Relaxed structures from a DFT study of the reaction HfCl4 → HfCl3* + Cl* (dissociative adsorption) on bare β-Ga2O3(010)

They can include metastable forms and reference structures, such as a clean host or a free molecule. Learned potentials proposed many of the starting structures, and made any amorphous part.

A slab (48 Ga and 72 O atoms), relaxed in r2SCAN+rVV10 with the first 40 atoms held:
120
Lattice="11.595 0 0 -2.9132 11.8541 0 0 0 25" pbc="T T F"
O 1.456 0.069 6.014
O 7.253 0.069 6.014
O 1.499 3.641 6.036
O 7.296 3.641 6.036
O 4.134 3.983 6
O 9.931 3.983 6
O -1.263 7.878 6.001
O 4.535 7.878 6.001
O 1.372 8.219 6.035
O 7.17 8.219 6.035
O 1.416 11.791 6.014
O 7.213 11.791 6.014
Ga 1.415 1.8 6.404
Ga 7.213 1.8 6.404
Ga -0.049 4.481 6.366
Ga 5.748 4.481 6.366
Ga 2.92 7.38 6.366
Ga 8.718 7.38 6.366
Ga 1.456 10.06 6.404
Ga 7.253 10.06 6.404
Ga 4.34 0.983 7.488
Ga 10.137 0.983 7.488
Ga 3.006 4.064 7.471
Ga 8.803 4.064 7.471
Ga -0.135 7.796 7.471
Ga 5.663 7.796 7.471
Ga -1.469 10.877 7.488
Ga 4.329 10.877 7.488
O 0.099 5.854 7.574
O 5.896 5.854 7.574
O 2.772 6.006 7.574
O 8.57 6.006 7.574
O 0.068 2.008 7.723
O 5.866 2.008 7.723
O 2.818 2.07 7.684
O 8.616 2.07 7.684
O 0.053 9.79 7.684
O 5.85 9.79 7.684
O 2.803 9.852 7.723
O 8.6 9.852 7.723
O 1.494 0.001 9.09
O 4.291 0.006 9.09
O 7.291 0.001 9.09
O 10.089 0.006 9.09
O 1.56 3.879 9.128
O 7.357 3.879 9.128
O 4.184 4.072 9.06
O 9.982 4.072 9.06
O -1.313 7.789 9.06
O 4.484 7.789 9.06
O 1.311 7.981 9.128
O 7.109 7.982 9.128
Ga 1.327 1.908 9.245
Ga 7.124 1.908 9.245
Ga 0.006 4.921 9.195
Ga 5.804 4.921 9.195
Ga 2.865 6.94 9.195
Ga 8.662 6.939 9.195
Ga 1.544 9.953 9.245
Ga 7.342 9.952 9.245
Ga 4.322 1.013 10.604
Ga 10.119 1.013 10.603
Ga 3.002 4.025 10.553
Ga 8.8 4.025 10.553
Ga -0.131 7.835 10.553
Ga 5.667 7.835 10.554
Ga -1.451 10.847 10.603
Ga 4.346 10.848 10.604
O 0.144 1.861 10.738
O 5.942 1.861 10.739
O 2.768 2.055 10.67
O 8.566 2.055 10.669
O 0.037 5.928 10.708
O 2.834 5.932 10.708
O 5.835 5.928 10.708
O 8.631 5.932 10.708
O 0.102 9.805 10.67
O 5.9 9.806 10.67
O 2.727 9.999 10.738
O 8.524 9.999 10.738
O 1.508 3.862 12.115
O 4.261 3.925 12.075
O 7.305 3.861 12.116
O 10.058 3.925 12.075
O -1.39 7.935 12.075
O 4.408 7.935 12.075
O 1.363 7.999 12.116
O 7.16 7.998 12.115
O 4.227 0.079 12.224
O 10.025 0.079 12.223
O -1.356 11.781 12.223
O 4.441 11.781 12.224
Ga 1.321 1.868 12.328
Ga 7.118 1.869 12.33
Ga -0.012 4.951 12.31
Ga 5.785 4.951 12.31
Ga 2.883 6.909 12.31
Ga 8.68 6.91 12.31
Ga 1.55 9.992 12.329
Ga 7.346 9.992 12.328
Ga 4.376 1.451 13.432
Ga 10.174 1.452 13.431
Ga 2.913 4.134 13.393
Ga 8.711 4.134 13.393
Ga -0.043 7.726 13.393
Ga 5.755 7.726 13.393
Ga -1.507 10.409 13.431
Ga 4.291 10.409 13.432
O 0.195 1.944 13.799
O 5.991 1.943 13.8
O 2.831 2.295 13.763
O 8.629 2.295 13.763
O 2.872 5.863 13.783
O 8.67 5.864 13.783
O -0.001 5.997 13.783
O 5.796 5.997 13.783
O 0.039 9.566 13.763
O 5.837 9.565 13.763
O 2.676 9.917 13.8
O 8.473 9.916 13.799

A slab (4 Cl, 48 Ga, 1 Hf and 72 O atoms), relaxed in r2SCAN+rVV10 with the first 40 atoms held:
125
Lattice="11.595 0 0 -2.9132 11.8541 0 0 0 25" pbc="T T F"
O 1.456 0.069 6.014
O 7.253 0.069 6.014
O 1.499 3.641 6.036
O 7.296 3.641 6.036
O 4.134 3.983 6
O 9.931 3.983 6
O -1.263 7.878 6.001
O 4.535 7.878 6.001
O 1.372 8.219 6.035
O 7.17 8.219 6.035
O 1.416 11.791 6.014
O 7.213 11.791 6.014
Ga 1.415 1.8 6.404
Ga 7.213 1.8 6.404
Ga -0.049 4.481 6.366
Ga 5.748 4.481 6.366
Ga 2.92 7.38 6.366
Ga 8.718 7.38 6.366
Ga 1.456 10.06 6.404
Ga 7.253 10.06 6.404
Ga 4.34 0.983 7.488
Ga 10.137 0.983 7.488
Ga 3.006 4.064 7.471
Ga 8.803 4.064 7.471
Ga -0.135 7.796 7.471
Ga 5.663 7.796 7.471
Ga -1.469 10.877 7.488
Ga 4.329 10.877 7.488
O 0.099 5.854 7.574
O 5.896 5.854 7.574
O 2.772 6.006 7.574
O 8.57 6.006 7.574
O 0.068 2.008 7.723
O 5.866 2.008 7.723
O 2.818 2.07 7.684
O 8.616 2.07 7.684
O 0.053 9.79 7.684
O 5.85 9.79 7.684
O 2.803 9.852 7.723
O 8.6 9.852 7.723
O 9.976 4.082 9.046
O -1.319 7.795 9.042
O 4.295 0.003 9.087
O 10.092 0.005 9.094
O 1.548 3.883 9.134
O 7.344 3.87 9.108
O 4.176 4.08 9.062
O 4.467 7.796 9.068
O 1.312 7.99 9.134
O 7.085 7.987 9.134
O -1.424 11.843 9.116
O 4.387 11.818 9.124
Ga 7.128 1.881 9.246
Ga -0.002 4.931 9.199
Ga 5.801 4.92 9.191
Ga 2.85 6.929 9.203
Ga 8.654 6.961 9.177
Ga 7.332 9.957 9.183
Ga 1.329 1.897 9.254
Ga 1.559 9.956 9.262
Ga 2.979 4.014 10.547
Ga 8.774 4.029 10.517
Ga -0.154 7.867 10.542
Ga 4.301 1.012 10.599
Ga 10.106 1.036 10.605
O 2.761 2.057 10.644
O 8.559 2.052 10.635
Ga 5.624 7.82 10.57
O 8.595 9.937 10.632
O 5.947 1.806 10.746
O 0.132 1.863 10.74
O 2.832 5.935 10.731
O 5.801 5.924 10.71
O 8.576 5.948 10.674
O 0.049 5.967 10.693
O 0.112 9.813 10.666
O 5.918 9.796 10.696
Ga -1.406 10.871 10.67
Ga 4.343 10.855 10.686
O 2.727 10.009 10.772
O 7.27 3.858 12.036
O 10.045 3.985 11.994
O -1.43 7.932 12.04
O 1.437 3.858 12.144
O 4.206 3.873 12.076
O 4.426 7.93 12.128
Ga 7.42 9.964 12.058
O 10.027 0.003 12.169
O 4.167 0.085 12.226
O 1.364 8.046 12.16
O 7.121 8.026 12.198
Ga 7.083 1.871 12.344
Ga 5.741 4.888 12.278
Ga -0.048 5.006 12.303
Ga 2.859 6.932 12.329
Ga 8.657 6.895 12.277
O -1.464 11.794 12.308
O 4.481 11.751 12.315
Ga 1.164 1.894 12.395
Ga 1.588 10.017 12.391
Ga 8.702 4.125 13.305
Ga 4.293 1.485 13.414
Ga 2.856 4.135 13.394
Ga -0.101 7.789 13.379
Ga 5.712 7.605 13.468
Ga 10.003 1.229 13.574
O 8.564 2.325 13.615
O 8.668 5.836 13.727
O -0.038 9.615 13.732
O 8.334 9.964 13.722
Ga 4.355 10.583 13.747
O 0.009 1.883 13.825
O 5.92 1.94 13.788
O 2.734 2.295 13.78
O 2.868 5.863 13.785
O 5.777 5.869 13.779
O -0.017 6.057 13.771
Ga -1.521 10.668 13.764
O 2.724 9.973 13.855
O 5.684 9.304 14.293
Cl 8.738 0.064 15.28
Hf 7.331 9.771 15.513
Cl 7.712 7.517 15.846
Cl -2.006 11.15 15.926
Cl 6.957 10.218 17.8

A slab (4 Cl, 48 Ga, 1 Hf and 72 O atoms), relaxed in r2SCAN+rVV10 with the first 40 atoms held:
125
Lattice="11.595 0 0 -2.9132 11.8541 0 0 0 25" pbc="T T F"
O 1.456 0.069 6.014
O 7.253 0.069 6.014
O 1.499 3.641 6.036
O 7.296 3.641 6.036
O 4.134 3.983 6
O 9.931 3.983 6
O -1.263 7.878 6.001
O 4.535 7.878 6.001
O 1.372 8.219 6.035
O 7.17 8.219 6.035
O 1.416 11.791 6.014
O 7.213 11.791 6.014
Ga 1.415 1.8 6.404
Ga 7.213 1.8 6.404
Ga -0.049 4.481 6.366
Ga 5.748 4.481 6.366
Ga 2.92 7.38 6.366
Ga 8.718 7.38 6.366
Ga 1.456 10.06 6.404
Ga 7.253 10.06 6.404
Ga 4.34 0.983 7.488
Ga 10.137 0.983 7.488
Ga 3.006 4.064 7.471
Ga 8.803 4.064 7.471
Ga -0.135 7.796 7.471
Ga 5.663 7.796 7.471
Ga -1.469 10.877 7.488
Ga 4.329 10.877 7.488
O 0.099 5.854 7.574
O 5.896 5.854 7.574
O 2.772 6.006 7.574
O 8.57 6.006 7.574
O 0.068 2.008 7.723
O 5.866 2.008 7.723
O 2.818 2.07 7.684
O 8.616 2.07 7.684
O 0.053 9.79 7.684
O 5.85 9.79 7.684
O 2.803 9.852 7.723
O 8.6 9.852 7.723
O 9.983 4.085 9.045
O -1.311 7.8 9.046
O 4.3 0.001 9.086
O 10.094 0.003 9.114
O 1.558 3.883 9.113
O 7.358 3.884 9.096
O 4.175 4.079 9.058
O 4.492 7.798 9.103
O 1.321 7.984 9.124
O -1.437 11.818 9.124
O 4.389 11.845 9.084
Ga 1.33 1.88 9.242
Ga 7.14 1.905 9.234
Ga 0.007 4.923 9.193
Ga 5.801 4.917 9.178
Ga 2.87 6.935 9.206
Ga 8.663 6.96 9.178
O 7.101 7.994 9.162
Ga 7.352 9.956 9.229
Ga 1.546 9.955 9.251
Ga 2.958 4.018 10.537
Ga 8.8 4.037 10.529
Ga -0.122 7.842 10.532
Ga 4.315 1.026 10.59
Ga 10.132 1.023 10.644
O 2.746 2.033 10.635
O 8.584 2.047 10.631
Ga 5.658 7.815 10.618
Ga 4.344 10.85 10.597
O 0.138 1.893 10.717
O 5.943 1.864 10.711
O 0.081 5.947 10.691
O 5.816 5.909 10.707
O 2.89 5.952 10.74
O 8.599 5.96 10.682
O 0.116 9.805 10.67
O 5.902 9.789 10.724
O 2.747 9.979 10.745
O 8.531 9.957 10.744
Ga -1.44 10.835 10.676
O 4.203 3.793 12.021
O 7.349 3.845 11.988
O 10.04 4.034 12.028
O -1.37 7.92 12.035
O 1.511 3.889 12.089
O 1.417 8.014 12.132
O 4.213 0.086 12.215
Ga 5.755 4.751 12.183
Ga 7.315 9.993 12.221
O 4.481 11.818 12.178
O 10.112 0.077 12.265
Ga 1.24 1.909 12.331
Ga 7.155 1.885 12.293
Ga -0.005 4.979 12.307
Ga 8.711 6.91 12.28
O 4.521 7.899 12.282
O 7.137 7.986 12.268
O -1.425 11.806 12.281
Ga 2.918 6.923 12.355
Ga 1.586 10.001 12.352
Ga 8.696 4.17 13.344
Ga 4.355 1.507 13.383
Ga 2.909 4.122 13.391
Ga -0.034 7.763 13.361
Ga 5.836 7.33 13.519
Ga 4.355 10.546 13.479
Ga 10.107 1.364 13.631
O 5.984 1.964 13.734
O 0.084 2.114 13.733
O 8.59 2.351 13.657
O 5.758 5.579 13.746
O 0.082 9.591 13.7
Ga -1.354 10.691 13.729
O 2.79 2.292 13.774
O 2.886 5.843 13.8
O 8.608 5.896 13.77
O -0.009 6.037 13.775
O 8.587 9.794 13.772
O 2.773 9.942 13.795
O 6.035 10.013 13.854
Hf 7.463 10.052 15.378
Cl 6.271 7.843 15.676
Cl -1.739 11.5 15.74
Cl 9.469 0.43 15.759
Cl 7.951 9.6 17.644

A slab (4 Cl, 48 Ga, 1 Hf and 72 O atoms), relaxed in r2SCAN+rVV10 with the first 40 atoms held:
125
Lattice="11.595 0 0 -2.9132 11.8541 0 0 0 25" pbc="T T F"
O 1.456 0.069 6.014
O 7.253 0.069 6.014
O 1.499 3.641 6.036
O 7.296 3.641 6.036
O 4.134 3.983 6
O 9.931 3.983 6
O -1.263 7.878 6.001
O 4.535 7.878 6.001
O 1.372 8.219 6.035
O 7.17 8.219 6.035
O 1.416 11.791 6.014
O 7.213 11.791 6.014
Ga 1.415 1.8 6.404
Ga 7.213 1.8 6.404
Ga -0.049 4.481 6.366
Ga 5.748 4.481 6.366
Ga 2.92 7.38 6.366
Ga 8.718 7.38 6.366
Ga 1.456 10.06 6.404
Ga 7.253 10.06 6.404
Ga 4.34 0.983 7.488
Ga 10.137 0.983 7.488
Ga 3.006 4.064 7.471
Ga 8.803 4.064 7.471
Ga -0.135 7.796 7.471
Ga 5.663 7.796 7.471
Ga -1.469 10.877 7.488
Ga 4.329 10.877 7.488
O 0.099 5.854 7.574
O 5.896 5.854 7.574
O 2.772 6.006 7.574
O 8.57 6.006 7.574
O 0.068 2.008 7.723
O 5.866 2.008 7.723
O 2.818 2.07 7.684
O 8.616 2.07 7.684
O 0.053 9.79 7.684
O 5.85 9.79 7.684
O 2.803 9.852 7.723
O 8.6 9.852 7.723
O 4.298 0.013 9.115
O 10.087 0 9.087
O 1.564 3.874 9.115
O 7.348 3.886 9.117
O 4.181 4.097 9.053
O 9.973 4.053 9.052
O -1.301 7.802 9.072
O 4.494 7.798 9.082
O 1.305 7.99 9.14
O 7.114 7.986 9.122
O -1.422 11.826 9.113
O 4.378 11.845 9.081
Ga 7.13 1.905 9.224
Ga 0.001 4.897 9.171
Ga 5.798 4.947 9.211
Ga 2.865 6.959 9.192
Ga 8.674 6.954 9.186
Ga 1.525 9.96 9.215
Ga 7.341 9.956 9.239
Ga 1.342 1.885 9.251
Ga 2.989 4.046 10.54
Ga 8.779 4.026 10.54
Ga 10.133 0.998 10.608
O 2.779 2.046 10.648
Ga -0.136 7.8 10.588
Ga 5.703 7.849 10.563
Ga 4.328 10.857 10.593
Ga 4.332 1.028 10.654
O 0.153 1.846 10.738
O 5.972 1.827 10.708
O 8.554 2 10.667
O 0.052 5.903 10.674
O 8.662 5.949 10.691
O 2.845 5.986 10.722
O 5.817 5.956 10.737
O 0.092 9.806 10.674
O 5.881 9.796 10.673
O 2.71 9.965 10.736
O 8.522 9.977 10.73
Ga -1.472 10.855 10.668
O 7.383 3.899 12.01
O 10.057 3.854 12.026
O 4.231 3.988 12.004
O 1.545 3.842 12.062
O -1.341 7.882 12.132
O 7.156 7.978 12.103
O 10.002 0.044 12.224
Ga -0.007 4.86 12.228
O 1.328 7.993 12.2
O 4.35 8.11 12.242
Ga 1.406 10.009 12.174
O 4.3 0.096 12.288
Ga 1.376 1.878 12.334
Ga 7.148 1.851 12.275
Ga 5.81 4.861 12.309
Ga 2.868 6.922 12.336
Ga 8.701 6.897 12.305
Ga 7.422 9.969 12.342
O 4.349 11.635 12.289
O -1.34 11.813 12.257
Ga 4.307 10.044 13.239
Ga 10.177 1.437 13.417
Ga 2.94 4.136 13.374
Ga 8.731 4.115 13.361
O 5.933 2.334 13.538
Ga -0.079 7.593 13.502
Ga 5.838 7.658 13.456
Ga 4.44 1.415 13.621
O 0.102 9.748 13.645
O 2.858 2.311 13.726
O 8.619 2.27 13.725
O -0.006 5.817 13.713
O 8.566 9.829 13.744
Ga -1.526 10.721 13.739
O 0.206 1.893 13.789
O 8.658 5.841 13.77
O 2.884 5.864 13.792
O 5.788 5.929 13.769
O 5.877 9.47 13.889
O 2.607 9.866 13.867
Hf 1.317 10.053 15.367
Cl 4.967 0.527 15.723
Cl 0.091 7.903 15.812
Cl -0.95 11.325 15.856
Cl 2.717 9.369 17.117

A slab (4 Cl, 48 Ga, 1 Hf and 72 O atoms), relaxed in r2SCAN+rVV10 with the first 40 atoms held:
125
Lattice="11.595 0 0 -2.9132 11.8541 0 0 0 25" pbc="T T F"
O 1.456 0.069 6.014
O 7.253 0.069 6.014
O 1.499 3.641 6.036
O 7.296 3.641 6.036
O 4.134 3.983 6
O 9.931 3.983 6
O -1.263 7.878 6.001
O 4.535 7.878 6.001
O 1.372 8.219 6.035
O 7.17 8.219 6.035
O 1.416 11.791 6.014
O 7.213 11.791 6.014
Ga 1.415 1.8 6.404
Ga 7.212 1.8 6.404
Ga -0.049 4.481 6.366
Ga 5.748 4.481 6.366
Ga 2.92 7.38 6.366
Ga 8.718 7.38 6.366
Ga 1.456 10.06 6.404
Ga 7.253 10.06 6.404
Ga 4.34 0.983 7.488
Ga 10.137 0.983 7.488
Ga 3.006 4.064 7.47
Ga 8.803 4.064 7.47
Ga -0.135 7.796 7.471
Ga 5.663 7.796 7.471
Ga -1.469 10.877 7.488
Ga 4.329 10.877 7.488
O 0.099 5.854 7.574
O 5.896 5.854 7.574
O 2.772 6.006 7.574
O 8.57 6.006 7.574
O 0.068 2.008 7.723
O 5.866 2.008 7.723
O 2.818 2.07 7.684
O 8.616 2.07 7.684
O 0.053 9.79 7.684
O 5.85 9.79 7.684
O 2.803 9.852 7.722
O 8.6 9.852 7.722
O 4.177 4.083 9.046
O 4.48 7.795 9.043
O 4.296 0.006 9.094
O 10.093 0.002 9.085
O 1.545 3.87 9.107
O 7.344 3.883 9.134
O 9.973 4.081 9.062
O -1.329 7.795 9.069
O 1.288 7.988 9.134
O 7.111 7.99 9.135
O -1.409 11.818 9.123
O 4.375 11.843 9.117
Ga 1.33 1.88 9.246
Ga 0.003 4.92 9.19
Ga 5.794 4.931 9.199
Ga 8.649 6.928 9.203
Ga 2.857 6.961 9.176
Ga 1.535 9.958 9.183
Ga 7.126 1.896 9.256
Ga 7.356 9.956 9.261
Ga 2.973 4.031 10.518
Ga 8.776 4.012 10.546
Ga 5.645 7.867 10.545
Ga 4.308 1.037 10.606
Ga 10.098 1.01 10.597
O 2.761 2.051 10.636
O 8.56 2.057 10.64
Ga -0.171 7.818 10.571
O 2.797 9.938 10.633
O 0.149 1.804 10.745
O 5.931 1.859 10.743
O -0.001 5.922 10.711
O 2.776 5.949 10.673
O 8.627 5.933 10.73
O 5.845 5.967 10.693
O 0.119 9.796 10.694
O 5.909 9.815 10.669
Ga -1.456 10.855 10.687
Ga 4.39 10.874 10.673
O 8.523 10.011 10.772
O 1.473 3.858 12.034
O 4.246 3.986 11.993
O 4.364 7.932 12.041
O 7.232 3.857 12.144
O 10.002 3.869 12.079
O -1.375 7.929 12.127
Ga 1.62 9.965 12.057
O 4.227 0.003 12.169
O 9.96 0.087 12.226
O 1.318 8.025 12.196
O 7.156 8.044 12.157
Ga 1.287 1.87 12.342
Ga -0.058 4.886 12.279
Ga 5.747 5.007 12.302
Ga 2.856 6.896 12.276
Ga 8.653 6.933 12.327
O -1.318 11.749 12.317
O 4.331 11.792 12.314
Ga 6.958 1.893 12.404
Ga 7.38 10.019 12.388
Ga 2.905 4.125 13.304
Ga 10.088 1.492 13.407
Ga 8.649 4.136 13.394
Ga 5.693 7.788 13.382
Ga -0.092 7.601 13.466
Ga 4.201 1.225 13.577
O 2.764 2.325 13.614
O 2.868 5.836 13.726
O 5.755 9.613 13.735
O 2.529 9.96 13.723
Ga -1.445 10.578 13.748
O 0.12 1.945 13.784
O 5.8 1.882 13.83
O 8.526 2.295 13.78
O -0.021 5.867 13.781
O 8.664 5.864 13.784
O 5.778 6.055 13.771
Ga 4.27 10.663 13.767
O 8.519 9.967 13.85
O -0.117 9.294 14.3
Cl 2.934 0.061 15.276
Hf 1.528 9.761 15.518
Cl 1.94 7.517 15.859
Cl 3.782 11.142 15.932
Cl 1.133 10.211 17.802

A slab (4 Cl, 48 Ga, 1 Hf and 72 O atoms), relaxed in r2SCAN+rVV10 with the first 40 atoms held:
125
Lattice="11.595 0 0 -2.9132 11.8541 0 0 0 25" pbc="T T F"
O 1.456 0.069 6.014
O 7.253 0.069 6.014
O 1.499 3.641 6.036
O 7.296 3.641 6.036
O 4.134 3.983 6
O 9.931 3.983 6
O -1.263 7.878 6.001
O 4.535 7.878 6.001
O 1.372 8.219 6.035
O 7.17 8.219 6.035
O 1.416 11.791 6.014
O 7.213 11.791 6.014
Ga 1.415 1.8 6.404
Ga 7.213 1.8 6.404
Ga -0.049 4.481 6.366
Ga 5.748 4.481 6.366
Ga 2.92 7.38 6.366
Ga 8.718 7.38 6.366
Ga 1.456 10.06 6.404
Ga 7.253 10.06 6.404
Ga 4.34 0.983 7.488
Ga 10.137 0.983 7.488
Ga 3.006 4.064 7.471
Ga 8.803 4.064 7.471
Ga -0.135 7.796 7.471
Ga 5.663 7.796 7.471
Ga -1.469 10.877 7.488
Ga 4.329 10.877 7.488
O 0.099 5.854 7.574
O 5.896 5.854 7.574
O 2.772 6.006 7.574
O 8.57 6.006 7.574
O 0.068 2.008 7.723
O 5.866 2.008 7.723
O 2.818 2.07 7.684
O 8.616 2.07 7.684
O 0.053 9.79 7.684
O 5.85 9.79 7.684
O 2.803 9.852 7.723
O 8.6 9.852 7.723
O 4.181 4.076 9.034
O 9.986 4.067 9.045
O 4.472 7.785 9.041
O 4.296 0.017 9.122
O 10.094 0.022 9.11
O 1.542 3.85 9.137
O 7.365 3.883 9.084
O -1.31 7.823 9.061
O 7.098 7.991 9.111
O -1.417 11.801 9.146
O 4.382 11.836 9.111
Ga 7.13 1.893 9.22
Ga 0.005 4.916 9.187
Ga 5.808 4.914 9.185
Ga 2.854 6.949 9.19
Ga 8.659 6.972 9.176
O 1.306 8.007 9.154
Ga 1.547 9.971 9.207
Ga 7.353 9.97 9.247
Ga 1.316 1.856 9.253
Ga 2.995 4.018 10.504
Ga 8.773 4.055 10.514
Ga 5.651 7.812 10.53
O 8.532 2.048 10.65
Ga -0.154 7.847 10.568
Ga 4.321 1.021 10.665
Ga 10.089 1.02 10.652
O 5.921 1.895 10.68
O 2.76 2.043 10.665
O 0.054 5.948 10.686
O 2.742 5.922 10.682
O 5.827 5.913 10.692
O 8.672 5.976 10.681
O 0.156 9.821 10.731
O 5.909 9.785 10.669
O 2.805 9.972 10.679
O 8.536 9.964 10.741
Ga -1.45 10.824 10.728
Ga 4.41 10.878 10.669
O 0.131 1.827 10.764
O 10.047 3.921 11.987
O 4.17 4.003 12.004
O 7.351 3.955 11.991
O 4.365 7.859 12.009
O -1.32 7.905 12.121
O 7.142 7.96 12.102
Ga 1.669 9.997 12.135
O 9.899 0.005 12.206
Ga 7.095 1.975 12.245
O 1.434 3.786 12.157
Ga -0.041 4.911 12.236
O 4.301 0.048 12.311
Ga 1.328 1.862 12.296
Ga 5.761 4.89 12.298
Ga 2.853 6.861 12.293
Ga 8.692 6.937 12.291
O 1.381 8.078 12.262
Ga 7.325 9.914 12.303
O -1.276 11.823 12.286
O 4.31 11.825 12.29
Ga 8.736 4.18 13.319
Ga 5.685 7.66 13.344
Ga 2.889 4.11 13.375
O 5.845 2.378 13.515
Ga -0.077 7.551 13.479
Ga 4.39 1.405 13.64
Ga 9.857 1.113 13.695
O 2.774 2.271 13.73
O 8.585 2.379 13.655
O 5.734 9.462 13.679
O 8.467 9.956 13.74
Ga 4.437 10.707 13.747
O 0.003 5.813 13.774
O 2.827 5.842 13.781
O 5.769 5.942 13.766
O 8.696 5.892 13.763
O 0.065 1.329 13.884
O 2.659 10.081 13.929
Ga -2.152 11.402 13.874
O 0.148 8.932 14.598
Cl 8.551 0.005 15.348
Hf 1.323 10.118 15.438
Cl 4.961 0.654 15.799
Cl -0.92 11.432 15.785
Cl 2.283 9.067 17.258

A slab (4 Cl, 48 Ga, 1 Hf and 72 O atoms), relaxed in r2SCAN+rVV10 with the first 40 atoms held:
125
Lattice="11.595 0 0 -2.9132 11.8541 0 0 0 25" pbc="T T F"
O 1.456 0.069 6.014
O 7.253 0.069 6.014
O 1.499 3.641 6.036
O 7.296 3.641 6.036
O 4.134 3.983 6
O 9.931 3.983 6
O -1.263 7.878 6.001
O 4.535 7.878 6.001
O 1.372 8.219 6.035
O 7.17 8.219 6.035
O 1.416 11.791 6.014
O 7.213 11.791 6.014
Ga 1.415 1.8 6.404
Ga 7.212 1.8 6.404
Ga -0.049 4.481 6.366
Ga 5.748 4.481 6.366
Ga 2.92 7.38 6.366
Ga 8.718 7.38 6.366
Ga 1.456 10.06 6.404
Ga 7.253 10.06 6.404
Ga 4.34 0.983 7.488
Ga 10.137 0.983 7.488
Ga 3.006 4.064 7.47
Ga 8.803 4.064 7.47
Ga -0.135 7.796 7.471
Ga 5.663 7.796 7.471
Ga -1.469 10.877 7.488
Ga 4.329 10.877 7.488
O 0.099 5.854 7.574
O 5.896 5.854 7.574
O 2.772 6.006 7.574
O 8.57 6.006 7.574
O 0.068 2.008 7.723
O 5.866 2.008 7.723
O 2.818 2.07 7.684
O 8.616 2.07 7.684
O 0.053 9.79 7.684
O 5.85 9.79 7.684
O 2.803 9.852 7.722
O 8.6 9.852 7.722
O 4.179 4.086 9.05
O 9.983 4.08 9.049
O -1.339 7.816 9.034
O 4.463 7.781 9.043
O 10.093 0.026 9.119
O 1.54 3.865 9.14
O 7.359 3.881 9.107
O 7.095 7.989 9.11
O -1.412 11.826 9.128
O 1.384 11.847 9.083
O 4.371 11.84 9.109
Ga 7.136 1.894 9.242
Ga 0.004 4.922 9.195
Ga 5.807 4.917 9.187
Ga 2.856 6.922 9.201
Ga 8.638 6.951 9.179
O 1.304 7.991 9.153
Ga 1.554 9.953 9.205
Ga 1.312 1.881 9.275
Ga 7.351 9.974 9.257
Ga 2.997 3.993 10.532
Ga 8.782 4.034 10.526
Ga 5.652 7.84 10.526
Ga -0.191 7.856 10.514
Ga 4.32 1.034 10.571
O 2.787 2.063 10.618
O 5.909 9.787 10.643
Ga 10.085 0.997 10.682
O 5.927 1.886 10.722
O 8.549 2.058 10.656
O 2.786 5.904 10.712
O 5.81 5.929 10.692
O 0.06 5.973 10.687
O 8.631 5.953 10.687
O 0.129 9.815 10.71
O 2.779 9.983 10.688
Ga -1.454 10.873 10.698
Ga 4.401 10.853 10.652
O 0.127 1.816 10.782
O 8.543 9.988 10.753
O 10.036 3.985 12.006
O 4.387 7.894 12.019
O 4.212 3.913 12.086
O 7.269 3.904 12.07
O -1.355 7.922 12.062
O 7.17 7.986 12.105
Ga 1.612 10.028 12.139
O 4.23 0.064 12.208
O 1.409 3.821 12.151
O 4.36 11.814 12.25
Ga 7.088 1.926 12.323
Ga -0.051 4.982 12.276
Ga 5.745 4.954 12.296
Ga 2.886 6.884 12.303
Ga 8.685 6.914 12.298
O 1.445 8.105 12.271
O -1.339 11.828 12.301
O 7.046 11.852 12.261
Ga 7.406 9.944 12.363
Ga 1.107 1.874 12.459
Ga 8.713 4.149 13.337
Ga 5.717 7.714 13.346
Ga 4.279 1.519 13.377
Ga 2.835 4.139 13.379
Ga -0.06 7.715 13.391
O 8.573 2.343 13.624
Ga 9.946 1.143 13.74
O 5.802 9.511 13.679
O 5.907 1.943 13.771
O 2.722 2.314 13.76
O 2.843 5.861 13.785
O 8.678 5.871 13.768
O 0.001 5.99 13.769
O 5.759 5.994 13.769
O 8.558 9.874 13.81
Ga -1.524 10.74 13.773
Ga 4.523 10.789 13.755
O 0.005 1.73 13.924
O 0.014 9.548 13.924
O 2.733 10.18 13.927
Cl 8.611 0.036 15.376
Hf 1.43 10.038 15.385
Cl -0.49 11.729 15.613
Cl 1.468 7.868 16.189
Cl 2.537 11.326 16.997
